Relaxed structures: Fm-3m SrSe(100) on Aea2 Si2CN4(100)

5 cells of SrSe(100) on 3 of Si2CN4(100), with [031] along [01-3]; the film is strained by +3.8% and −0.3% in the plane and −0.3% along its normal. The learned potential PET-MAD placed the film on the substrate, for up to three pairs of terminations. DFT then relaxed up to 6 Å on each side of the interface, with the rest of the substrate held and the rest of the film rigid, and the same atoms of each slab alone.

The interface (21 C, 84 N, 30 Se, 42 Si and 30 Sr atoms), relaxed in r2SCAN+rVV10:
207
Lattice="7.2527 6.9684 0 -7.2527 6.9684 0 0 0 50.4" pbc="T T F"
N -0.733 2.68 7.572
N -3.151 9.649 7.572
N 1.685 9.649 7.572
C -5.122 6.603 8.028
C -0.287 6.603 8.028
C 4.548 6.603 8.028
N -5.366 7.804 7.998
N -0.531 7.804 7.998
N 4.304 7.804 7.998
Si -2.223 2.332 8.066
N -4.987 5.424 8.059
N -0.152 5.425 8.059
N 4.683 5.424 8.059
Si -4.64 9.3 8.066
Si 0.195 9.3 8.066
Si -0.022 3.79 8.588
Si -2.439 10.758 8.588
Si 2.396 10.758 8.588
N -3.172 3.497 8.865
N 1.663 3.497 8.865
N -0.755 10.465 8.865
N -0.738 3.741 10.204
N -3.155 10.709 10.204
N 1.68 10.709 10.204
Si -2.417 4.102 10.323
Si 2.419 4.102 10.323
Si 0.001 11.07 10.323
N -2.688 5.763 10.506
N 2.147 5.763 10.506
N -0.27 12.732 10.506
C -2.635 6.93 10.805
C 2.201 6.93 10.805
C 7.036 6.93 10.805
N -0.228 1.131 11.092
N -2.646 8.1 11.092
N 2.189 8.1 11.092
Si 0.004 2.788 11.431
Si -2.413 9.756 11.431
Si 2.422 9.756 11.431
N -3.163 3.189 11.591
N 1.672 3.189 11.591
N -0.746 10.158 11.591
N -0.737 3.167 12.942
N -3.154 10.136 12.942
N 1.681 10.136 12.942
Si -2.412 2.816 13.096
Si 2.423 2.816 13.096
Si 0.005 9.784 13.096
N -5.109 8.164 13.481
N -0.274 8.164 13.481
N 4.561 8.164 13.481
C -5.077 6.968 13.622
C -0.242 6.968 13.622
C 4.593 6.968 13.622
N -5.109 5.772 13.763
N -0.274 5.772 13.763
N 4.561 5.772 13.763
Si 0.005 4.153 14.148
Si -2.412 11.121 14.148
Si 2.423 11.121 14.148
N -3.154 3.801 14.302
N 1.681 3.801 14.302
N -0.737 10.769 14.302
N -0.737 3.801 15.665
N -3.154 10.769 15.665
N 1.681 10.769 15.665
Si -2.412 4.153 15.82
Si 2.423 4.153 15.82
Si 0.005 11.121 15.82
N -2.692 5.772 16.204
N 2.144 5.772 16.204
N -0.274 12.741 16.204
C -2.66 6.968 16.345
C 2.175 6.968 16.345
C 7.01 6.968 16.345
N -0.274 1.196 16.487
N -2.692 8.164 16.487
N 2.144 8.164 16.487
Si 0.005 2.816 16.871
Si -2.412 9.784 16.871
Si 2.423 9.784 16.871
N -3.154 3.167 17.026
N 1.681 3.167 17.026
N -0.737 10.136 17.026
N -0.737 3.167 18.389
N -3.154 10.136 18.389
N 1.681 10.136 18.389
Si -2.412 2.816 18.543
Si 2.423 2.816 18.543
Si 0.005 9.784 18.543
N -5.109 8.164 18.928
N -0.274 8.164 18.928
N 4.561 8.164 18.928
C -5.077 6.968 19.069
C -0.242 6.968 19.069
C 4.593 6.968 19.069
N -5.109 5.772 19.21
N -0.274 5.772 19.21
N 4.561 5.772 19.21
Si 0.005 4.153 19.594
Si -2.412 11.121 19.594
Si 2.423 11.121 19.594
N -3.154 3.801 19.749
N 1.681 3.801 19.749
N -0.737 10.769 19.749
N -0.738 3.809 21.114
N -3.156 10.766 21.115
N 1.681 10.761 21.118
Si -2.404 4.211 21.25
Si 2.423 4.184 21.254
Si 0.007 11.13 21.257
N 2.161 5.825 21.596
N -2.637 5.867 21.579
N -0.195 12.783 21.57
C 2.208 7.005 21.823
C 7.044 6.994 21.801
C -2.677 7.032 21.887
N -0.285 1.204 22.052
N 2.201 8.187 22.059
N -2.776 8.191 22.22
Si 0.013 2.85 22.345
Si 2.436 9.833 22.36
Si -2.441 9.855 22.397
N 1.687 3.218 22.465
N -3.153 3.26 22.476
N -0.739 10.143 22.458
N -0.755 3.261 23.848
N 5.103 6.003 23.924
N 1.684 10.224 23.892
N -3.167 10.408 23.901
Si -2.445 3.005 24.03
Si 0.008 9.806 23.993
Si 2.402 3.107 24.051
C 4.836 7.154 24.163
N -0.16 8.088 24.275
C -5.057 7.195 24.417
N -5.046 5.983 24.513
N 4.527 8.296 24.469
N -5.196 8.394 24.462
C -0.367 6.956 24.6
Si -2.129 11.493 24.837
Si 0.015 4.219 25.048
N -0.676 5.815 24.958
Si 2.488 11.318 24.998
N 1.66 4.142 25.119
N -3.174 3.907 25.244
N -0.72 10.704 25.183
Se 4.917 5.645 27.017
Sr -6.421 7.325 27.009
Sr 3.551 8.678 26.97
Sr -2.289 5.781 27.086
Se -0.647 3.158 27.156
Se 1.859 11.381 27.263
Se -3.638 8.527 27.428
Sr -0.811 9.733 27.434
Sr 2.212 4.438 27.489
Se 0.868 7.222 27.523
Se -6.583 7.187 30.247
Se 3.702 8.61 30.288
Sr -0.723 3.039 30.392
Se -2.205 5.757 30.361
Sr 5.075 5.798 30.383
Sr 0.74 7.195 30.444
Sr -3.639 8.539 30.425
Sr 2.178 11.365 30.402
Se 2.193 4.386 30.514
Se -0.722 10.017 30.48
Se -0.723 3.01 33.507
Sr 2.179 4.404 33.507
Sr -2.173 5.798 33.507
Se 5.08 5.798 33.507
Sr -6.525 7.191 33.507
Se 0.728 7.191 33.507
Se -3.624 8.585 33.507
Sr 3.629 8.585 33.507
Sr -0.723 9.979 33.507
Se 2.179 11.373 33.507
Sr -0.723 3.01 36.622
Se 2.179 4.404 36.622
Se -2.173 5.798 36.622
Sr 5.08 5.798 36.622
Se -6.525 7.191 36.622
Sr 0.728 7.191 36.622
Sr -3.624 8.585 36.622
Se 3.629 8.585 36.622
Se -0.723 9.979 36.622
Sr 2.179 11.373 36.622
Se -0.725 3.013 39.718
Sr 2.186 4.41 39.744
Sr -2.166 5.803 39.744
Se 5.078 5.801 39.718
Sr -6.518 7.197 39.744
Se 0.726 7.194 39.718
Se -3.626 8.588 39.718
Sr 3.636 8.591 39.744
Sr -0.716 9.984 39.744
Se 2.176 11.375 39.718
Sr -0.722 3.014 42.762
Se 2.178 4.408 42.844
Se -2.173 5.802 42.844
Sr 5.08 5.801 42.762
Se -6.525 7.195 42.844
Sr 0.729 7.195 42.762
Sr -3.623 8.588 42.762
Se 3.629 8.589 42.844
Se -0.723 9.983 42.844
Sr 2.18 11.376 42.762

The strained slab of Fm-3m SrSe(100) alone (30 Se and 30 Sr atoms), relaxed in r2SCAN+rVV10:
60
Lattice="7.2527 6.9684 0 -7.2527 6.9684 0 0 0 28.8" pbc="T T F"
Se -0.714 3.023 6.621
Se 5.088 5.811 6.621
Se 0.736 7.204 6.621
Se -3.615 8.598 6.621
Se 2.187 11.385 6.621
Sr 2.188 4.416 6.702
Sr -2.164 5.809 6.702
Sr -6.515 7.203 6.702
Sr 3.638 8.597 6.702
Sr -0.713 9.991 6.702
Sr -0.714 3.021 9.72
Se 2.185 4.416 9.746
Se -2.166 5.81 9.746
Sr 5.088 5.809 9.72
Se -6.518 7.204 9.746
Sr 0.736 7.202 9.72
Sr -3.615 8.596 9.72
Se 3.636 8.597 9.746
Se -0.716 9.991 9.746
Sr 2.187 11.383 9.72
Se -0.715 3.02 12.841
Sr 2.186 4.413 12.841
Sr -2.165 5.807 12.841
Se 5.088 5.807 12.841
Sr -6.517 7.201 12.841
Se 0.736 7.201 12.841
Se -3.616 8.594 12.841
Sr 3.637 8.594 12.841
Sr -0.715 9.988 12.841
Se 2.186 11.382 12.841
Sr -0.715 3.02 15.957
Se 2.186 4.413 15.957
Se -2.165 5.807 15.957
Sr 5.088 5.807 15.957
Se -6.517 7.201 15.957
Sr 0.736 7.201 15.957
Sr -3.616 8.594 15.957
Se 3.637 8.594 15.957
Se -0.715 9.988 15.957
Sr 2.186 11.382 15.957
Se -0.717 3.022 19.053
Sr 2.193 4.419 19.078
Sr -2.158 5.812 19.078
Se 5.086 5.81 19.053
Sr -6.51 7.206 19.078
Se 0.734 7.203 19.053
Se -3.618 8.597 19.053
Sr 3.644 8.6 19.078
Sr -0.708 9.993 19.078
Se 2.185 11.384 19.053
Sr -0.714 3.023 22.097
Sr 5.088 5.81 22.097
Sr 0.737 7.204 22.097
Sr -3.615 8.597 22.097
Sr 2.187 11.385 22.097
Se 2.186 4.417 22.179
Se -2.165 5.811 22.179
Se -6.517 7.204 22.179
Se 3.637 8.598 22.179
Se -0.715 9.992 22.179
